Relaxed point defects in PbBiO2Cl (Cmcm)

Each is one defect in a periodic cell, named by the atoms that it adds and removes. Nearby atoms may have rearranged, and its site needn't be the most stable one. Unless it was free, the lattice is the bulk crystal's, which may come from another functional.

Bi in place of one O atom (Bi13Cl12O23Pb12, charge -3), loosely relaxed in r2SCAN:
60
Lattice="0 0 -11.1839 8.4732 -6.2508 -5.592 -8.4732 -6.2508 -5.592" pbc="T T T"
Bi 0.186 -11.598 -21.16
Cl -0.012 -9.165 -18.207
Bi -6.758 -7.467 -17.112
O 1.477 -6.285 -16.772
O -1.44 -6.249 -16.705
O -4.065 -6.102 -16.572
Cl -2.74 -9.301 -15.666
Bi -0.074 -11.202 -15.551
Pb 5.713 -7.559 -15.5
Bi 2.852 -5.168 -15.394
Cl 2.87 -9.305 -15.334
Pb 0.01 -7.582 -15.35
Bi -2.689 -5.01 -15.295
Pb -5.204 -7.751 -14.664
O 7.228 -6.384 -14.111
O 4.26 -6.337 -14.051
O 1.531 -6.294 -13.965
O -6.979 -6.256 -13.854
O -1.381 -6.217 -13.944
O -4.03 -5.956 -13.786
Pb 5.771 -4.935 -12.788
Cl 3.06 -3.694 -12.771
Cl -0.084 -9.247 -12.598
Bi 2.895 -7.39 -12.622
Pb 0.089 -4.921 -12.532
Pb -5.679 -4.843 -12.466
Cl -2.908 -3.293 -12.452
Bi -2.775 -7.236 -12.447
O 7.19 -6.242 -11.331
O 1.514 -6.318 -11.191
O -7.096 -6.247 -11.177
O 4.215 -6.196 -11.243
O -1.43 -6.172 -11.071
O -4.198 -6.219 -11.039
Pb 5.587 -7.459 -9.91
Cl -2.879 -9.296 -9.827
Bi 2.776 -5.159 -9.826
Cl 2.955 -9.254 -9.721
Pb -0.045 -7.639 -9.735
Bi -2.835 -5.079 -9.667
Pb -5.774 -7.442 -9.612
Cl -0.115 -3.437 -9.622
O 6.763 -5.707 -8.755
O -7.544 -6.151 -8.504
O 1.43 -6.252 -8.383
O 4.086 -6.233 -8.425
O -1.548 -6.277 -8.319
O -4.246 -6.105 -8.263
Pb 5.517 -4.724 -7.073
Bi 2.796 -7.362 -7.011
Pb -0.021 -4.946 -6.953
Cl -2.802 -3.059 -7.014
Bi 0.068 -1.14 -7.026
Bi -2.9 -7.28 -6.863
Pb -5.637 -4.814 -6.847
Cl 2.59 -3.214 -6.621
O 6.978 -6.135 -5.874
O 4.162 -6.251 -5.663
Cl 0.063 -3.269 -4.184
Bi -0.715 -1.163 -1.918

Bi in place of one O atom (Bi13Cl12O23Pb12, charge +2, atomic moments summing to 0.8 μB), loosely relaxed in r2SCAN:
60
Lattice="0 0 -11.1839 8.4732 -6.2508 -5.592 -8.4732 -6.2508 -5.592" pbc="T T T"
Bi -0.197 -11.153 -20.914
Cl 0.046 -9.413 -18.255
O -1.617 -6.264 -16.73
Bi -6.43 -7.05 -16.153
Cl -2.429 -9.48 -15.728
Bi -0.019 -11.36 -15.488
Pb 5.628 -7.553 -15.45
Cl 2.826 -9.492 -15.429
Pb 0.01 -7.526 -15.365
Bi 2.827 -5.132 -15.409
Bi -2.896 -5.169 -15.333
Pb -4.673 -8.582 -14.404
O 4.135 -6.315 -14.061
O -7.261 -6.198 -14.096
O 7.035 -6.178 -14.084
O 1.473 -6.203 -13.979
O -4.085 -6.406 -13.912
O -1.428 -6.141 -13.929
Pb 5.572 -4.89 -12.671
Cl -0.05 -9.26 -12.621
Bi 2.785 -7.379 -12.64
Pb -5.648 -4.966 -12.608
Pb 0.068 -4.815 -12.611
Cl 2.895 -3.051 -12.614
Cl -2.872 -3.03 -12.642
Bi -2.574 -7.25 -12.386
O 4.116 -6.252 -11.267
O 7.098 -6.19 -11.286
O -7.137 -6.269 -11.244
O 1.438 -6.299 -11.218
O -4.073 -6.198 -11.135
O -1.359 -6.058 -11.097
Cl -2.866 -9.431 -9.87
Pb 5.572 -7.585 -9.897
Bi 2.741 -5.239 -9.858
Cl 2.786 -9.357 -9.79
Pb -5.667 -7.494 -9.752
Pb -0.015 -7.554 -9.735
Bi -2.818 -5.009 -9.743
Cl 0.041 -3.104 -9.707
O 7.021 -6.203 -8.541
O 4.106 -6.252 -8.447
O -1.555 -6.216 -8.373
O 1.417 -6.246 -8.393
O -4.225 -6.09 -8.378
O -7.216 -6.199 -8.326
Pb -5.621 -4.685 -7.169
Cl -2.919 -3.062 -7.066
Bi -0.082 -1.077 -7.058
Bi 2.808 -7.352 -7.021
Bi -2.928 -7.302 -7.015
Pb -0.08 -4.914 -6.954
Pb 5.642 -4.924 -7.045
Cl 2.4 -3.09 -6.606
O 4.181 -6.221 -5.659
O 7.281 -6.131 -5.73
O -4.332 -6.199 -5.636
O 1.477 -6.233 -5.606
Cl -0.11 -3.113 -4.177
Bi -0.213 -1.182 -1.655

Bi in place of one O atom (Bi13Cl12O23Pb12, charge +4, atomic moments summing to 0.8 μB), loosely relaxed in r2SCAN:
60
Lattice="0 0 -11.1839 8.4732 -6.2508 -5.592 -8.4732 -6.2508 -5.592" pbc="T T T"
Bi -0.514 -10.863 -20.678
Cl -0.124 -9.454 -18.208
O 4.233 -6.292 -16.752
O -1.516 -6.237 -16.757
O 8.115 -6.269 -16.737
Bi -6.62 -6.296 -16.174
Bi -0.029 -11.412 -15.463
Cl 2.859 -9.44 -15.488
Pb -0.012 -7.555 -15.368
Bi -2.87 -5.185 -15.376
Bi 2.823 -5.176 -15.379
Cl -2.517 -9.61 -15.306
Pb 5.56 -7.621 -15.282
Pb -4.946 -8.4 -14.952
O -7.365 -5.882 -14.141
O -4.188 -6.439 -13.999
O 4.086 -6.348 -13.973
O -1.5 -6.233 -13.951
O 1.43 -6.229 -13.979
O 6.893 -6.075 -13.984
Cl -0.009 -9.259 -12.616
Bi 2.681 -7.427 -12.604
Pb -5.59 -4.912 -12.598
Pb -0.002 -4.888 -12.607
Cl -2.788 -2.923 -12.599
Bi -2.71 -7.347 -12.492
Pb 5.408 -4.929 -12.481
Cl 2.713 -2.708 -12.449
O -7.141 -6.246 -11.305
O 4.046 -6.362 -11.182
O 1.391 -6.285 -11.203
O 7.067 -6.252 -11.25
O -4.091 -6.189 -11.204
O -1.419 -6.188 -11.163
Cl 2.706 -9.602 -9.86
Pb 5.541 -7.668 -9.879
Pb -5.629 -7.542 -9.834
Pb -0.036 -7.531 -9.775
Bi 2.709 -5.253 -9.792
Bi -2.751 -5.047 -9.823
Cl -2.976 -9.459 -9.739
Cl 0.165 -3.208 -9.72
O 7.036 -6.316 -8.497
O -4.156 -6.14 -8.453
O -7.177 -6.265 -8.397
O 1.45 -6.326 -8.389
O -1.494 -6.179 -8.385
O 4.138 -6.239 -8.368
Pb -5.531 -4.665 -7.41
Pb 5.588 -4.99 -7.073
Cl -2.866 -3.047 -7.064
Bi -0.089 -0.995 -7.085
Bi 2.844 -7.384 -6.966
Bi -2.86 -7.283 -7.021
Pb -0.012 -4.905 -6.983
Cl 2.917 -3.191 -6.869
O 1.539 -6.256 -5.605
O -4.202 -6.228 -5.611
Cl -0.023 -3.009 -4.262
Bi -0.157 -1.328 -1.777

Bi in place of one O atom (Bi13Cl12O23Pb12, charge -2, atomic moments summing to 0.6 μB), loosely relaxed in r2SCAN:
60
Lattice="0 0 -11.1839 8.4732 -6.2508 -5.592 -8.4732 -6.2508 -5.592" pbc="T T T"
Bi 0.148 -11.567 -21.155
Cl -0.017 -9.177 -18.206
Bi -6.776 -7.408 -17.088
O 1.482 -6.286 -16.768
O -1.438 -6.244 -16.7
O -4.062 -6.086 -16.573
Bi -0.092 -11.214 -15.557
Cl -2.759 -9.324 -15.627
Pb 5.701 -7.576 -15.507
Bi 2.857 -5.17 -15.392
Cl 2.848 -9.345 -15.333
Pb 0.012 -7.582 -15.347
Bi -2.685 -5.006 -15.286
Pb -5.203 -7.755 -14.654
O 7.25 -6.374 -14.144
O 4.257 -6.345 -14.05
O 1.532 -6.293 -13.966
O -6.972 -6.241 -13.878
O -1.381 -6.217 -13.926
O -4.016 -5.963 -13.779
Pb 5.748 -4.936 -12.789
Cl 3.057 -3.657 -12.761
Cl -0.071 -9.258 -12.58
Bi 2.883 -7.394 -12.62
Pb 0.097 -4.916 -12.535
Pb -5.667 -4.828 -12.473
Cl -2.915 -3.242 -12.47
Bi -2.757 -7.234 -12.437
O 7.182 -6.254 -11.339
O 1.504 -6.323 -11.185
O -7.1 -6.235 -11.193
O 4.198 -6.203 -11.236
O -1.44 -6.163 -11.084
O -4.179 -6.209 -11.044
Pb 5.571 -7.458 -9.921
Cl -2.888 -9.308 -9.814
Bi 2.761 -5.163 -9.823
Cl 2.896 -9.314 -9.735
Pb -0.049 -7.635 -9.725
Bi -2.83 -5.067 -9.666
Pb -5.762 -7.437 -9.634
Cl -0.104 -3.439 -9.632
O 6.76 -5.753 -8.734
O -7.539 -6.161 -8.52
O 1.424 -6.258 -8.385
O 4.075 -6.241 -8.422
O -1.552 -6.268 -8.317
O -4.237 -6.099 -8.26
Pb 5.516 -4.745 -7.052
Bi 2.788 -7.369 -7.01
Pb -0.017 -4.939 -6.954
Cl -2.782 -3.043 -7.006
Bi 0.087 -1.128 -7.038
Bi -2.896 -7.271 -6.852
Pb -5.606 -4.794 -6.876
Cl 2.62 -3.203 -6.633
O 6.985 -6.154 -5.876
O 4.163 -6.266 -5.658
Cl 0.091 -3.281 -4.183
Bi -0.672 -1.168 -1.93

Bi in place of one Cl atom (Bi13Cl11O24Pb12, charge +2, atomic moments summing to 1.5 μB), loosely relaxed in r2SCAN:
60
Lattice="0 0 -11.1839 8.4732 -6.2508 -5.592 -8.4732 -6.2508 -5.592" pbc="T T T"
Bi 0.001 -11.301 -20.983
Cl 0.036 -9.335 -18.18
O -4.159 -6.277 -16.758
O -1.488 -6.29 -16.778
Bi -0.002 -11.303 -15.413
Cl -2.892 -9.416 -15.355
Cl 2.928 -9.405 -15.399
Pb -0.004 -7.664 -15.412
Pb -5.631 -7.524 -15.386
Bi -2.812 -5.187 -15.377
Bi 2.758 -5.109 -15.384
Pb 5.543 -7.385 -15.272
O 1.503 -6.373 -14.035
O -4.163 -6.303 -13.98
O -1.486 -6.337 -13.988
O -7.144 -6.2 -14.001
O 7.127 -6.137 -13.955
O 4.129 -6.15 -13.926
Pb 0.077 -5.143 -12.699
Cl 0.025 -9.326 -12.607
Bi -2.837 -7.449 -12.58
Bi 2.88 -7.427 -12.579
Pb -5.653 -4.937 -12.594
Cl 2.771 -3.091 -12.579
Pb 5.63 -4.852 -12.543
Cl -2.337 -3.098 -12.126
O -4.208 -6.346 -11.187
O -1.506 -6.343 -11.177
O 1.534 -6.346 -11.204
O 4.22 -6.314 -11.154
O -7.151 -6.208 -11.211
O 7.119 -6.222 -11.162
Bi -0.384 -3.162 -10.151
Cl -2.879 -9.447 -9.778
Cl 2.888 -9.433 -9.765
Pb -0.004 -7.667 -9.799
Pb -5.716 -7.63 -9.798
Pb 5.692 -7.577 -9.783
Bi 2.868 -5.22 -9.791
Bi -2.908 -5.318 -9.743
O -1.514 -6.372 -8.365
O 1.471 -6.297 -8.409
O 4.172 -6.27 -8.361
O 7.15 -6.159 -8.406
O -7.096 -6.128 -8.449
O -4.215 -6.387 -8.35
Bi -2.846 -7.459 -6.96
Bi 2.788 -7.364 -6.985
Pb -0.049 -5.01 -6.974
Pb -5.597 -4.874 -6.995
Pb 5.634 -4.882 -6.977
Cl 2.724 -3.098 -7.044
Cl -2.794 -3.021 -6.964
Bi -0.028 -1.026 -6.985
O 1.43 -6.241 -5.628
O 4.116 -6.217 -5.567
O 7.154 -6.195 -5.587
O -7.098 -6.145 -5.61
Cl -0.023 -3.314 -4.189
Bi 0.07 -0.949 -1.463

Bi in place of one Cl atom (Bi13Cl11O24Pb12, charge +4), loosely relaxed in r2SCAN:
60
Lattice="0 0 -11.1839 8.4732 -6.2508 -5.592 -8.4732 -6.2508 -5.592" pbc="T T T"
Bi -0.011 -11.347 -20.993
Cl 0.082 -9.337 -18.133
O -4.154 -6.301 -16.776
O -1.466 -6.317 -16.777
O 7.142 -6.317 -16.735
Bi 0.064 -11.33 -15.388
Cl 3.047 -9.201 -15.38
Pb 0.029 -7.652 -15.372
Pb -5.633 -7.551 -15.392
Bi -2.805 -5.216 -15.376
Bi 2.627 -4.973 -15.369
Cl -2.843 -9.428 -15.348
Pb 5.383 -7.025 -15.314
O -4.166 -6.313 -13.995
O -1.477 -6.308 -13.96
O -7.171 -6.197 -13.988
O 7.072 -6.197 -13.98
O 1.447 -6.235 -13.948
O 4.082 -6.054 -13.946
Bi -2.825 -7.506 -12.667
Cl 0.11 -9.343 -12.603
Bi 2.805 -7.363 -12.551
Pb 0.014 -5.059 -12.585
Pb -5.65 -4.927 -12.618
Cl 2.745 -3.105 -12.561
Pb 5.671 -4.806 -12.475
Cl -2.613 -3.054 -12.354
O -1.462 -6.503 -11.184
O -4.172 -6.392 -11.21
O 1.5 -6.311 -11.159
O 4.209 -6.281 -11.169
O -7.091 -6.239 -11.177
O 7.167 -6.182 -11.17
Bi -1.41 -2.973 -9.993
Cl -2.839 -9.518 -9.775
Cl 2.933 -9.443 -9.778
Pb 0.102 -7.771 -9.769
Pb -5.702 -7.672 -9.807
Pb 5.705 -7.544 -9.784
Bi -2.822 -5.59 -9.79
Bi 2.883 -5.209 -9.76
O -1.456 -6.461 -8.374
O -4.15 -6.404 -8.376
O 1.526 -6.333 -8.384
O 4.236 -6.263 -8.358
O -7.043 -6.199 -8.417
O 7.212 -6.21 -8.41
Cl -2.526 -3.084 -7.355
Pb 5.705 -4.866 -7.056
Bi 2.836 -7.362 -6.964
Pb 0.018 -5.039 -6.97
Pb -5.611 -4.896 -6.972
Cl 2.776 -3.124 -7.008
Bi -2.806 -7.497 -6.904
Bi 0.018 -1.023 -6.945
O -7.114 -6.179 -5.621
O 1.461 -6.236 -5.586
O 4.11 -6.066 -5.564
Cl 0.004 -3.298 -4.191
Bi 0.111 -1.029 -1.479

Bi in place of one Cl atom (Bi13Cl11O24Pb12, charge -2), loosely relaxed in r2SCAN:
60
Lattice="0 0 -11.1839 8.4732 -6.2508 -5.592 -8.4732 -6.2508 -5.592" pbc="T T T"
Bi 0.002 -11.371 -20.97
Cl -0.004 -9.333 -18.189
O -1.502 -6.316 -16.752
O 1.519 -6.309 -16.766
Bi -0.008 -11.421 -15.377
Cl -2.835 -9.401 -15.383
Cl 2.831 -9.431 -15.374
Pb -5.704 -7.592 -15.375
Pb 0 -7.608 -15.377
Pb 5.702 -7.59 -15.379
Bi -2.814 -5.167 -15.378
Bi 2.82 -5.173 -15.381
O -1.512 -6.306 -13.992
O 1.513 -6.318 -14.004
O -7.129 -6.202 -13.967
O -4.173 -6.234 -13.973
O 4.168 -6.219 -13.961
O 7.119 -6.206 -13.973
Cl -0.002 -9.334 -12.567
Bi -2.87 -7.385 -12.588
Bi 2.865 -7.389 -12.591
Pb 0.002 -4.935 -12.559
Cl -2.846 -3.108 -12.609
Cl 2.849 -3.062 -12.605
Pb -5.638 -4.924 -12.545
Pb 5.631 -4.925 -12.54
O -4.182 -6.271 -11.217
O -1.496 -6.311 -11.199
O 1.491 -6.307 -11.207
O 4.177 -6.285 -11.21
O -7.119 -6.247 -11.174
O 7.101 -6.24 -11.173
Cl -2.798 -9.442 -9.785
Cl 2.786 -9.442 -9.788
Pb -5.648 -7.559 -9.787
Pb -0.007 -7.605 -9.785
Pb 5.637 -7.56 -9.782
Bi -2.726 -5.108 -9.788
Bi 2.717 -5.109 -9.785
Bi -0.018 -3.218 -9.792
O -4.195 -6.293 -8.363
O -1.502 -6.293 -8.366
O 1.483 -6.32 -8.373
O 4.158 -6.257 -8.353
O -7.121 -6.238 -8.397
O 7.1 -6.246 -8.397
Bi -0.009 -1.141 -7.058
Bi -2.869 -7.386 -6.983
Bi 2.862 -7.39 -6.983
Pb -5.636 -4.929 -7.038
Pb -0.005 -4.932 -7.017
Pb 5.635 -4.922 -7.027
Cl -2.852 -3.082 -6.959
Cl 2.847 -3.084 -6.966
O -7.12 -6.215 -5.598
O -4.16 -6.22 -5.612
O 4.183 -6.239 -5.599
O 7.126 -6.198 -5.604
Cl -0.007 -3.167 -4.192
Bi -0.001 -1.145 -1.326

Bi in place of one Cl atom (Bi13Cl11O24Pb12, charge +3, atomic moments summing to 0.8 μB), loosely relaxed in r2SCAN:
60
Lattice="0 0 -11.1839 8.4732 -6.2508 -5.592 -8.4732 -6.2508 -5.592" pbc="T T T"
Bi 0.012 -11.303 -21.005
Cl 0.038 -9.329 -18.148
O 1.479 -6.248 -16.765
O -4.143 -6.262 -16.747
O -1.469 -6.313 -16.735
O 4.17 -6.237 -16.728
Bi 0.006 -11.282 -15.454
Cl -2.863 -9.418 -15.369
Cl 3.021 -9.339 -15.387
Pb 0.016 -7.655 -15.385
Pb -5.615 -7.533 -15.383
Bi -2.789 -5.177 -15.358
Bi 2.788 -5.099 -15.377
Pb 5.556 -7.352 -15.294
O -4.125 -6.305 -13.971
O -7.147 -6.201 -14.01
O 4.16 -6.24 -13.968
O 7.117 -6.171 -14.001
O -1.43 -6.298 -13.931
O 1.495 -6.291 -13.941
Cl 0.048 -9.314 -12.582
Bi -2.831 -7.459 -12.558
Pb 0.074 -5.191 -12.633
Pb -5.646 -4.95 -12.594
Pb 5.636 -4.854 -12.557
Bi 2.865 -7.441 -12.533
Cl 2.703 -3.131 -12.531
Cl -2.583 -3.101 -12.371
O -4.218 -6.377 -11.174
O -1.507 -6.359 -11.157
O 1.499 -6.336 -11.173
O 4.19 -6.291 -11.158
O -7.149 -6.228 -11.214
O 7.129 -6.201 -11.208
Bi -0.723 -3.134 -10.514
Cl -2.886 -9.456 -9.774
Cl 2.905 -9.416 -9.761
Pb -5.721 -7.645 -9.794
Pb 5.697 -7.559 -9.806
Bi 2.863 -5.206 -9.754
Pb -0.008 -7.676 -9.74
Bi -2.936 -5.348 -9.716
O -7.078 -6.09 -8.464
O 1.478 -6.298 -8.373
O 4.184 -6.271 -8.358
O 7.16 -6.135 -8.449
O -4.225 -6.405 -8.329
O -1.524 -6.351 -8.335
Bi 2.81 -7.38 -6.972
Pb -5.579 -4.864 -6.976
Pb 5.651 -4.868 -6.999
Cl 2.755 -3.127 -7.001
Cl -2.763 -2.993 -7.04
Bi -0.015 -1.038 -7.003
Bi -2.835 -7.461 -6.925
Pb -0.027 -5.004 -6.94
O -7.095 -6.155 -5.626
O 7.154 -6.19 -5.612
Cl -0.003 -3.391 -4.051
Bi 0.089 -0.914 -1.514

Bi in place of one Cl atom (Bi13Cl11O24Pb12, charge +1, atomic moments summing to 2.2 μB), relaxed in r2SCAN:
60
Lattice="0 0 -11.1839 8.4732 -6.2508 -5.592 -8.4732 -6.2508 -5.592" pbc="T T T"
Bi -0.004 -11.361 -20.967
Cl -0.003 -9.325 -18.174
O -1.483 -6.292 -16.771
O 1.476 -6.284 -16.774
Bi -0.003 -11.338 -15.377
Cl -2.867 -9.421 -15.378
Cl 2.861 -9.424 -15.378
Pb -0.003 -7.64 -15.379
Pb -5.589 -7.519 -15.379
Pb 5.581 -7.516 -15.375
Bi -2.809 -5.142 -15.384
Bi 2.798 -5.145 -15.376
O -4.152 -6.252 -13.986
O -1.484 -6.284 -13.988
O 1.475 -6.297 -13.988
O -7.135 -6.223 -13.976
O 4.145 -6.239 -13.974
O 7.129 -6.231 -13.977
Pb -0.003 -5.014 -12.653
Cl -0.001 -9.323 -12.583
Bi -2.838 -7.4 -12.587
Bi 2.83 -7.402 -12.581
Pb -5.644 -4.907 -12.586
Pb 5.638 -4.907 -12.581
Cl -2.796 -3.083 -12.564
Cl 2.795 -3.084 -12.569
O -4.193 -6.296 -11.198
O -1.5 -6.298 -11.187
O 1.496 -6.287 -11.192
O 4.188 -6.306 -11.185
O -7.133 -6.214 -11.166
O 7.128 -6.208 -11.168
Cl -2.851 -9.438 -9.786
Cl 2.841 -9.441 -9.786
Pb -5.683 -7.605 -9.786
Pb -0.003 -7.626 -9.785
Pb 5.676 -7.607 -9.784
Bi -2.878 -5.213 -9.789
Bi 2.872 -5.213 -9.783
Bi -0.003 -3.174 -9.781
O -4.191 -6.304 -8.385
O -1.5 -6.286 -8.383
O 1.496 -6.299 -8.388
O 4.189 -6.295 -8.374
O -7.134 -6.206 -8.4
O 7.128 -6.214 -8.403
Bi -2.836 -7.401 -6.994
Bi 2.83 -7.398 -6.988
Pb -5.642 -4.906 -6.99
Pb 5.638 -4.906 -6.992
Cl -2.797 -3.08 -7.006
Cl 2.795 -3.079 -7.003
Bi -0.003 -1.05 -6.952
Pb -0.005 -5.012 -6.923
O -7.135 -6.229 -5.593
O -4.155 -6.248 -5.596
O 4.148 -6.246 -5.588
O 7.127 -6.222 -5.594
Cl -0.002 -3.255 -4.193
Bi -0.004 -1.049 -1.433

Bi in place of one Pb atom (Bi13Cl12O24Pb11, charge +3), loosely relaxed in r2SCAN:
60
Lattice="0 0 -11.1839 8.4732 -6.2508 -5.592 -8.4732 -6.2508 -5.592" pbc="T T T"
Bi -0.021 -11.376 -20.975
Cl -0.03 -9.238 -18.228
O 4.182 -6.31 -16.77
O -7.076 -6.299 -16.73
O -4.241 -6.315 -16.728
Bi -0.029 -11.43 -15.383
Cl 2.82 -9.45 -15.376
Cl -3.056 -9.198 -15.376
Pb -0.002 -7.582 -15.376
Pb 5.67 -7.611 -15.376
Pb -5.673 -7.368 -15.379
Bi 2.854 -5.209 -15.376
Bi -2.832 -5.145 -15.379
O -7.076 -6.289 -14.031
O -4.238 -6.323 -14.032
O 1.493 -6.266 -13.966
O 4.181 -6.302 -13.978
O 7.173 -6.235 -13.965
O -1.534 -6.22 -13.947
Bi -2.812 -7.423 -12.578
Bi 2.823 -7.417 -12.584
Pb 5.646 -4.958 -12.577
Pb -0.002 -4.935 -12.61
Cl -2.808 -3.108 -12.57
Cl -0.026 -9.236 -12.532
Pb -5.651 -4.913 -12.542
Cl 2.838 -2.815 -12.224
O -7.144 -6.262 -11.193
O 4.121 -6.275 -11.194
O 7.107 -6.284 -11.184
O -4.124 -6.239 -11.205
O -1.41 -6.337 -11.127
O 1.411 -6.337 -11.137
Cl -2.764 -9.361 -9.783
Cl 2.733 -9.398 -9.788
Pb -5.651 -7.556 -9.788
Pb 5.623 -7.626 -9.785
Bi 0.013 -7.496 -9.784
Bi -2.807 -5.166 -9.786
Bi 2.821 -5.178 -9.784
Cl 0.283 -2.935 -9.788
O -4.118 -6.25 -8.372
O -1.407 -6.331 -8.439
O 1.416 -6.348 -8.436
O 4.12 -6.268 -8.368
O 7.11 -6.288 -8.397
O -7.139 -6.249 -8.384
Cl 2.831 -2.806 -7.352
Bi -2.809 -7.426 -6.995
Bi 2.826 -7.422 -6.983
Pb 5.646 -4.961 -6.997
Pb -5.648 -4.912 -7.034
Pb -0.003 -4.935 -6.961
Cl -2.807 -3.119 -7.001
Bi -0.024 -1.146 -6.98
O 1.495 -6.258 -5.608
O -1.536 -6.228 -5.62
O 7.171 -6.234 -5.617
Cl 0.015 -3.217 -4.197
Bi -0.02 -1.147 -1.416

Bi in place of one Pb atom (Bi13Cl12O24Pb11, charge +1), loosely relaxed in r2SCAN:
60
Lattice="0 0 -11.1839 8.4732 -6.2508 -5.592 -8.4732 -6.2508 -5.592" pbc="T T T"
Bi -0.001 -11.384 -20.97
Cl -0.001 -9.191 -18.274
O -4.18 -6.257 -16.777
O 4.178 -6.262 -16.768
Bi -0.002 -11.389 -15.377
Cl -2.828 -9.41 -15.381
Cl 2.822 -9.41 -15.377
Pb -5.665 -7.592 -15.377
Pb -0.002 -7.566 -15.379
Pb 5.663 -7.595 -15.377
Bi -2.849 -5.138 -15.381
Bi 2.845 -5.138 -15.378
O -4.179 -6.263 -13.988
O 4.178 -6.254 -13.981
O -7.137 -6.238 -13.975
O -1.498 -6.224 -13.972
O 1.496 -6.236 -13.974
O 7.134 -6.249 -13.982
Bi -2.831 -7.372 -12.604
Bi 2.83 -7.37 -12.603
Pb -5.649 -4.915 -12.594
Pb -0.001 -4.89 -12.624
Pb 5.648 -4.914 -12.594
Cl -2.829 -3.081 -12.596
Cl 2.833 -3.082 -12.593
Cl 0.001 -9.189 -12.481
O -7.134 -6.247 -11.18
O -4.128 -6.227 -11.2
O 4.124 -6.232 -11.19
O 7.13 -6.239 -11.186
O -1.43 -6.299 -11.142
O 1.423 -6.287 -11.142
Cl -2.731 -9.339 -9.786
Cl 2.722 -9.334 -9.786
Pb -5.644 -7.565 -9.787
Pb 5.641 -7.565 -9.786
Bi 0 -7.417 -9.787
Bi -2.821 -5.131 -9.789
Bi 2.82 -5.129 -9.785
Cl -0.001 -3.211 -9.787
O -1.427 -6.289 -8.435
O 1.429 -6.299 -8.433
O -7.134 -6.237 -8.385
O -4.126 -6.233 -8.382
O 4.126 -6.222 -8.374
O 7.132 -6.249 -8.391
Bi -2.832 -7.37 -6.975
Bi 2.829 -7.369 -6.973
Pb -5.649 -4.914 -6.982
Pb -0.002 -4.891 -6.952
Pb 5.648 -4.913 -6.981
Cl -2.832 -3.079 -6.978
Cl 2.829 -3.076 -6.976
Bi -0.001 -1.105 -6.994
O -7.135 -6.248 -5.589
O -1.497 -6.235 -5.601
O 1.493 -6.225 -5.605
O 7.133 -6.24 -5.598
Cl 0 -3.203 -4.196
Bi -0.001 -1.105 -1.393

Pb in place of one O atom (Bi12Cl12O23Pb13, charge +2), loosely relaxed in r2SCAN:
60
Lattice="0 0 -11.1839 8.4732 -6.2508 -5.592 -8.4732 -6.2508 -5.592" pbc="T T T"
Bi -0.145 -11.06 -20.62
Cl -0.009 -9.353 -18.131
O -1.446 -6.253 -16.77
O 4.279 -6.31 -16.794
O 7.299 -6.008 -16.537
Pb 0.064 -7.579 -15.392
Bi 2.934 -5.138 -15.423
Bi -0.036 -11.418 -15.32
Cl 2.873 -9.505 -15.277
Cl -2.833 -9.277 -15.298
Pb 5.757 -7.489 -15.341
Bi -2.715 -5.123 -15.345
Pb -5.372 -7.614 -15.111
O -1.398 -6.266 -13.96
O -7.15 -6.17 -14.017
O 1.542 -6.207 -14.017
O 4.234 -6.238 -13.957
O -4.059 -6.213 -13.906
O 7.115 -6.079 -13.801
Cl 0.041 -9.258 -12.585
Bi 2.812 -7.317 -12.63
Pb 0.066 -4.962 -12.561
Cl 2.865 -3.04 -12.568
Bi -2.723 -7.345 -12.516
Pb -5.623 -4.886 -12.516
Pb 5.587 -4.821 -12.48
Cl -2.952 -3.05 -12.448
Pb 0.792 -0.812 -11.604
O -7.108 -6.214 -11.192
O -1.421 -6.176 -11.167
O 1.446 -6.218 -11.216
O 4.069 -6.134 -11.2
O 7.138 -6.283 -11.104
O -4.101 -6.211 -11.142
Pb 5.352 -7.482 -9.916
Cl 2.826 -9.454 -9.807
Pb -5.604 -7.564 -9.785
Pb 0.001 -7.562 -9.811
Bi -2.811 -5.098 -9.757
Bi 2.718 -5.06 -9.768
Cl 0.073 -3.119 -9.753
Cl -2.745 -9.431 -9.656
O -7.412 -6.601 -8.502
O -1.525 -6.292 -8.401
O 1.448 -6.281 -8.434
O 6.88 -6.183 -8.398
O 4.08 -6.132 -8.394
O -4.19 -6.177 -8.326
Pb 0.005 -4.96 -7.063
Bi -2.83 -7.347 -6.963
Bi 2.861 -7.34 -7.018
Cl 2.91 -2.938 -7.019
Bi 0.036 -1.055 -6.965
Pb 5.727 -4.879 -6.918
Pb -5.413 -4.774 -6.943
Cl -2.934 -3.193 -6.95
O 1.579 -6.227 -5.639
O -4.121 -6.168 -5.52
Cl 0.47 -3.482 -4.558
Bi -0.69 -1.91 -2.536
